Relaxed surfaces of KGe3Fe2O11H3 (P63/m)

Miller indices refer to the conventional cell with roughly a = 5.7 Å, c = 13.7 Å. A slab's termination, or an adsorbate's site, needn't be the most stable one. Unless it was free, the lattice is the bulk crystal's, which may come from another functional.

A (10-10) slab (16 Fe, 24 Ge, 24 H, 8 K and 88 O atoms), relaxed in r2SCAN+U:
160
Lattice="5.6936 0 0 0 13.8609 0 0 0 36.9256" pbc="T T F"
O 5.679 7.589 7.668
O 2.836 7.853 7.801
H 2.862 10.095 8.65
Ge 1.432 7.085 8.668
Ge 4.231 7.065 8.665
O 2.814 5.848 9.186
K 5.628 10.671 9.188
H 1.606 3.367 9.442
O 5.675 5.945 9.469
O 2.722 10.392 9.554
H 4.939 3.403 10.126
O 1.312 8.007 10.232
O 4.344 7.999 10.215
O 1.28 12.874 10.211
O 4.303 12.953 10.168
O 3.988 3.354 10.293
O 1.517 3.365 10.402
Fe 2.826 12.01 10.929
Fe 2.842 4.913 10.985
Ge 5.682 6.904 11.07
Fe 2.845 9.06 11.099
Ge 5.649 13.621 11.085
Fe 2.846 2.065 11.35
O 4.2 10.476 11.62
H 0.69 10.343 11.678
O 1.337 1.01 11.941
O 4.376 1.019 11.934
O 1.366 5.894 11.909
O 4.319 5.895 11.897
O 1.623 10.435 11.915
H 4.549 10.56 12.515
K 5.669 3.47 12.636
O 2.923 3.524 12.653
O 5.688 7.888 12.694
O 2.855 7.958 12.783
O 2.856 12.849 12.807
O 5.679 12.844 12.782
H 2.312 3.585 13.404
Ge 1.425 6.929 13.515
Ge 4.258 6.929 13.519
Ge 1.424 13.855 13.541
Ge 4.262 13.853 13.559
H 0.448 10.419 13.743
O 5.677 5.895 14.234
O 5.679 1.024 14.271
O 2.842 5.952 14.342
K 2.847 10.416 14.321
O 2.845 0.99 14.366
H 3.999 3.465 14.471
O 5.567 10.408 14.52
O 1.223 3.468 15.12
O 1.488 7.952 15.102
O 4.186 7.953 15.126
O 1.494 12.848 15.139
O 4.179 12.844 15.168
H 2.168 3.446 15.314
O 4.349 3.468 15.371
Ge 2.842 0.01 16.015
Fe 5.691 2.01 15.996
Fe 0 4.929 15.982
Ge 2.845 6.936 15.984
Fe 0 8.944 15.979
Fe 0.002 11.857 16.007
O 1.351 10.394 16.621
H 3.525 10.405 16.691
O 1.507 5.911 16.837
O 4.477 10.399 16.849
O 1.505 1.036 16.866
O 4.199 1.035 16.888
O 4.201 5.912 16.86
O 0.141 3.477 17.466
H 1.701 10.373 17.519
O 2.846 7.915 17.625
K 2.854 3.475 17.65
O 0.014 7.962 17.715
O 0.012 12.844 17.742
O 2.845 12.892 17.656
H 5.235 3.489 18.222
Ge 1.424 6.938 18.448
Ge 4.271 6.939 18.448
Ge 1.422 0.008 18.476
Ge 4.269 0.009 18.476
H 3.304 10.42 18.701
O 2.832 1.031 19.209
O 2.834 5.914 19.182
O 0 0.985 19.299
O 0.002 5.962 19.268
K 5.686 10.405 19.274
H 1.145 3.444 19.405
O 2.705 10.408 19.457
O 4.341 7.966 20.035
O 4.063 3.468 20.074
O 1.342 7.967 20.058
O 1.339 12.842 20.086
O 4.339 12.843 20.063
H 5.015 3.475 20.233
O 1.495 3.464 20.303
Ge 0.002 0.006 20.94
Fe 2.846 2.014 20.945
Fe 2.844 4.927 20.917
Ge 0.005 6.941 20.909
Fe 2.849 8.941 20.927
Fe 2.846 11.86 20.942
H 0.678 10.377 21.61
O 4.191 10.398 21.553
O 1.358 1.022 21.821
O 4.354 1.023 21.798
O 1.352 5.918 21.785
O 4.361 5.913 21.756
O 1.623 10.398 21.804
O 2.973 3.478 22.404
H 4.541 10.395 22.453
K 0 3.486 22.602
O 0.002 7.921 22.558
O 0.004 12.883 22.582
O 2.861 7.955 22.652
O 2.863 12.826 22.69
H 2.398 3.488 23.181
Ge 1.421 -0.001 23.409
Ge 4.281 0 23.405
Ge 1.422 6.925 23.382
Ge 4.277 6.923 23.365
H 0.534 10.516 23.52
O 5.685 1.028 24.14
O 2.861 5.914 24.141
O 5.684 5.919 24.117
O 2.852 0.959 24.23
K 2.87 10.401 24.288
O 5.616 10.456 24.271
H 3.991 3.63 24.409
O 1.224 3.505 25.009
O 1.509 7.942 24.983
O 4.164 7.95 24.99
O 1.48 12.826 25.015
O 4.221 12.826 25.027
H 2.156 3.413 25.246
O 4.34 3.547 25.303
Fe 0 8.996 25.573
Fe 0.002 2.13 25.825
Ge 2.892 6.691 25.839
Fe 0.005 11.844 25.939
Ge 2.858 13.835 25.854
Fe 0.021 5.081 25.995
O 1.329 10.296 26.522
O 4.552 10.285 26.631
O 1.534 1.077 26.691
O 4.196 1.07 26.709
O 1.566 5.944 26.713
O 4.237 6.023 26.756
H 3.601 10.334 26.798
O 0.125 3.462 27.369
H 1.24 10.298 27.482
O 2.865 12.877 27.455
K 2.912 3.742 27.735
O 0.032 12.78 27.738
Ge 4.309 0.136 28.259
Ge 1.414 0.156 28.256
H 5.676 3.166 28.274
O 0.01 0.924 29.123
O 2.861 0.66 29.256

A (11-22) slab (16 Fe, 24 Ge, 24 H, 8 K and 88 O atoms), relaxed in r2SCAN+U with the first 64 atoms held:
160
Lattice="9.8609 0 0 0 14.9848 0 0 0 27.4735" pbc="T T F"
H 9.152 6.628 11.794
Fe 4.93 5.021 11.866
Fe 0 12.514 11.866
O 9.006 1.709 11.954
H 7.163 6.55 11.984
O 5.809 9.197 11.966
O 4.052 1.651 12.096
O 0.855 9.138 12.108
O 8.381 13.914 12.297
Ge 2.465 2.625 12.42
Ge 7.396 2.625 12.42
K 1.643 6.371 12.42
Ge 2.465 10.117 12.42
Ge 7.396 10.117 12.42
K 3.287 13.863 12.42
O 6.411 6.321 12.543
O 0.878 3.599 12.744
O 4.076 11.096 12.732
O 5.785 3.54 12.887
O 8.983 11.038 12.874
H 7.628 13.684 12.856
Fe 0.001 0.228 12.975
Fe 4.93 7.721 12.975
H 5.639 13.606 13.047
O 3.197 8.634 13.335
O 1.733 1.131 13.36
O 6.574 1.179 13.365
O 8.218 8.672 13.365
O 4.075 5.909 13.545
H 8.336 5.935 13.483
Ge 4.931 2.084 13.737
Ge 0 9.576 13.737
O 0.626 13.351 13.667
O 9.235 5.802 13.806
O 5.786 13.244 13.929
H 1.525 13.218 13.991
O 3.287 2.988 14.108
O 8.128 3.037 14.113
O 1.643 10.481 14.108
O 6.664 10.519 14.139
H 4.222 5.547 14.427
Fe 0 3.939 14.499
Fe 4.931 11.432 14.499
O 4.076 0.628 14.587
H 2.233 5.468 14.617
O 0.878 8.115 14.6
O 8.983 0.569 14.729
O 5.785 8.056 14.742
O 3.45 12.832 14.931
Ge 2.465 1.543 15.053
Ge 7.396 1.543 15.053
K 6.574 5.289 15.053
Ge 2.465 9.036 15.053
Ge 7.396 9.036 15.053
K 8.218 12.782 15.053
O 1.48 5.239 15.176
O 5.809 2.517 15.378
O 9.006 10.015 15.365
O 0.855 2.459 15.52
O 4.052 9.956 15.507
H 2.698 12.603 15.49
Fe 0 6.639 15.608
Fe 4.931 14.132 15.608
H 0.709 12.524 15.68
H 9.295 8.314 7.804
H 5.358 0.737 7.918
O 6.348 3.3 8.09
O 8.446 10.811 8.092
O 3.362 4.833 8.632
O 9.068 7.86 8.619
O 1.593 12.307 8.628
O 5.783 0.362 8.694
Ge 4.907 3.939 8.807
Ge 0.039 11.429 8.795
O 8.151 5.163 8.884
O 6.682 12.708 8.968
H 1.943 7.644 9.181
O 1.046 10.038 9.349
O 3.898 2.567 9.37
O 8.978 2.623 9.443
Fe 9.633 6.084 9.35
O 5.812 10.144 9.448
Fe 5.153 13.572 9.444
K 8.254 0.045 9.463
K 6.462 7.544 9.534
Ge 7.488 3.648 9.595
Ge 7.305 11.159 9.612
O 3.583 14.781 9.714
Ge 2.499 3.771 9.872
O 1.43 7.265 9.901
Ge 2.437 11.252 9.88
O 0.875 4.546 10.024
O 4.043 12.031 10.043
H 2.684 14.583 9.991
O 5.807 4.703 10.133
O 9.053 12.234 10.12
Fe 4.958 1.196 10.408
Fe 9.812 8.71 10.39
H 0.777 14.884 10.511
O 6.617 2.208 10.72
O 1.641 2.278 10.705
H 3.475 7.089 10.741
O 3.281 9.766 10.711
O 8.184 9.751 10.693
Ge 9.809 3.102 11.019
O 8.89 6.999 10.953
Ge 4.986 10.588 11.035
O 4.302 6.872 11.192
O 5.681 14.403 11.177
O 0.875 14.35 11.303
O 8.227 4.044 11.45
H 6.618 14.328 11.424
O 3.195 4.146 11.497
O 6.57 11.535 11.469
O 1.726 11.626 11.511
O 1.553 0.024 15.829
O 3.347 7.513 15.797
O 6.688 0.023 15.966
O 8.115 7.534 15.951
H 3.417 4.841 16.184
O 8.974 4.819 16.189
Ge 0.058 1.104 16.343
Ge 4.855 8.601 16.327
O 5.574 12.245 16.278
O 4.347 4.672 16.393
O 0.806 12.114 16.546
H 6.408 11.997 16.703
O 8.262 1.832 16.768
O 3.202 1.884 16.757
O 6.518 9.31 16.768
O 1.74 9.351 16.769
H 9.261 4.509 17.049
Fe 4.982 2.674 17.226
Fe 0.003 10.203 17.194
H 7.24 4.229 17.337
O 0.927 6.878 17.297
O 3.924 14.347 17.255
Ge 2.357 0.11 17.534
Ge 2.552 7.556 17.501
Ge 7.254 0.483 17.631
Ge 7.553 7.989 17.628
O 8.345 11.65 17.575
O 6.398 4.073 17.778
O 0.889 1.239 17.921
O 4.05 8.652 17.914
K 3.33 11.581 17.951
O 8.522 14.383 18.043
K 1.751 3.963 18.062
Fe 4.956 5.429 18.128
O 6.374 6.838 18.088
Fe 0.035 12.948 18.171
O 5.955 1.323 18.338
O 8.79 8.936 18.327
H 7.819 11.259 18.28
O 3.287 6.22 18.428
O 1.627 13.822 18.556
O 4.245 3.64 18.905
O 0.682 11.171 18.92
H 4.796 3.276 19.607
H 0.224 10.756 19.657

A (11-20) slab (16 Fe, 24 Ge, 24 H, 8 K and 88 O atoms), relaxed in r2SCAN+U with the first 62 atoms held:
160
Lattice="9.8609 0 0 0 13.8609 0 0 0 28.4394" pbc="T T F"
H 4.222 10.396 12.119
H 2.233 10.396 12.325
O 8.381 3.465 12.664
Ge 4.931 0 12.796
O 1.733 1.025 12.81
O 6.574 0.978 12.796
Fe 0.001 2.006 12.796
K 3.287 3.465 12.796
Fe 0.001 4.925 12.796
O 1.733 5.906 12.81
O 6.574 5.953 12.796
Ge 4.931 6.93 12.796
O 3.287 7.908 12.796
O 8.128 7.955 12.783
Fe 0 8.936 12.796
K 6.574 10.396 12.796
Fe 0 11.855 12.796
O 8.128 12.836 12.783
O 3.287 12.883 12.796
O 1.48 10.396 12.929
H 7.628 3.465 13.268
H 5.639 3.465 13.474
H 3.405 10.396 13.945
O 9.006 10.396 14.012
O 4.076 1.024 14.136
O 0.626 3.465 14.144
O 4.076 5.906 14.136
O 5.809 7.955 14.15
O 5.809 12.837 14.15
Ge 2.465 0 14.22
Ge 7.396 0 14.22
Ge 2.465 6.93 14.22
Ge 7.396 6.93 14.22
O 8.983 1.024 14.29
O 8.983 5.906 14.29
O 0.855 7.955 14.303
O 4.305 10.396 14.295
O 0.855 12.837 14.303
O 5.786 3.465 14.427
H 1.525 3.465 14.494
H 9.152 10.396 14.966
H 7.163 10.396 15.172
O 3.45 3.465 15.511
Ge 0 0 15.643
O 1.643 0.978 15.643
Fe 4.931 2.006 15.643
K 8.218 3.465 15.643
Fe 4.931 4.925 15.643
O 1.643 5.953 15.643
Ge 0 6.93 15.643
O 8.218 7.908 15.643
O 3.198 7.955 15.629
Fe 4.93 8.936 15.643
K 1.643 10.396 15.643
Fe 4.93 11.855 15.643
O 3.198 12.836 15.629
O 8.218 12.883 15.643
O 6.664 1.025 15.657
O 6.664 5.906 15.657
O 6.411 10.396 15.776
H 2.698 3.465 16.115
H 0.709 3.465 16.32
H 5.233 3.464 7.983
H 3.742 10.393 7.962
O 4.453 10.394 8.606
O 5.817 3.466 8.747
H 6.876 10.394 9.296
O 3.628 3.458 9.823
K 8.219 3.46 9.762
O 1.449 0.888 9.932
O 1.446 6.039 9.933
O 8.422 7.827 9.935
K 1.538 10.396 9.874
O 8.424 12.963 9.935
O 6.605 1.064 10.019
O 6.602 5.865 10.02
O 3.296 7.973 9.953
O 3.298 12.816 9.953
Fe 4.793 8.994 10.087
O 6.383 10.395 10.121
Fe 4.795 11.795 10.087
Fe 5.114 2.09 10.164
H 2.749 3.444 10.212
Fe 5.111 4.838 10.164
Ge 0.008 6.943 10.351
Ge 0.01 13.848 10.351
H 0.834 3.513 10.626
H 8.417 10.396 10.974
Ge 2.538 6.933 11.243
O 3.936 10.395 11.206
Ge 2.54 13.856 11.242
O 8.923 1.134 11.326
O 8.921 5.795 11.325
Ge 7.343 6.941 11.266
O 0.986 8.074 11.329
O 0.987 12.716 11.33
Ge 7.344 13.848 11.266
O 4.058 1.055 11.432
O 4.057 5.873 11.432
O 5.781 7.986 11.437
O 5.781 12.805 11.437
O 5.726 3.465 11.469
O 9.25 10.396 11.465
O 0.854 3.472 11.583
H 6.653 3.466 11.767
O 4.081 10.396 16.832
O 5.524 3.465 16.95
Ge 2.494 0.002 17.02
O 8.98 1.019 16.985
O 8.98 5.912 16.986
Ge 2.494 6.929 17.02
Ge 7.365 6.947 17.021
O 0.899 7.952 16.995
H 8.307 10.396 16.98
O 0.899 12.84 16.995
Ge 7.365 13.845 17.021
O 4.053 1.029 17.213
O 4.053 5.901 17.213
O 5.793 7.987 17.238
O 5.793 12.804 17.238
O 0.794 3.465 17.288
O 9.233 10.396 17.257
H 6.347 3.465 17.459
H 4.336 10.395 17.756
H 2.413 10.397 18.121
O 6.539 1.049 18.398
O 8.292 3.465 18.36
O 6.539 5.882 18.398
O 3.319 7.995 18.408
O 3.319 12.797 18.408
O 1.661 1.018 18.452
Fe 9.76 2.025 18.535
Fe 9.76 4.906 18.535
O 1.662 5.913 18.452
O 8.222 7.953 18.457
O 1.536 10.396 18.52
O 8.222 12.839 18.457
Ge 4.93 0 18.62
Ge 4.93 6.93 18.62
Fe 0.156 8.954 18.578
Fe 0.156 11.838 18.578
K 3.32 3.465 18.824
K 6.68 10.395 19.102
H 7.765 3.466 19.166
Ge 7.519 0.114 19.682
Ge 7.519 6.817 19.682
Ge 2.355 7.034 19.692
Ge 2.355 13.758 19.692
O 0.691 3.465 19.782
O 9.222 10.396 19.848
O 3.862 0.737 20.061
O 8.76 1.203 20.114
O 8.76 5.728 20.114
O 3.862 6.194 20.061
O 6.03 7.673 20.073
O 6.029 13.119 20.073
O 1.065 8.04 20.159
O 1.065 12.752 20.159
H 0.241 3.465 20.634
H 9.738 10.396 20.663
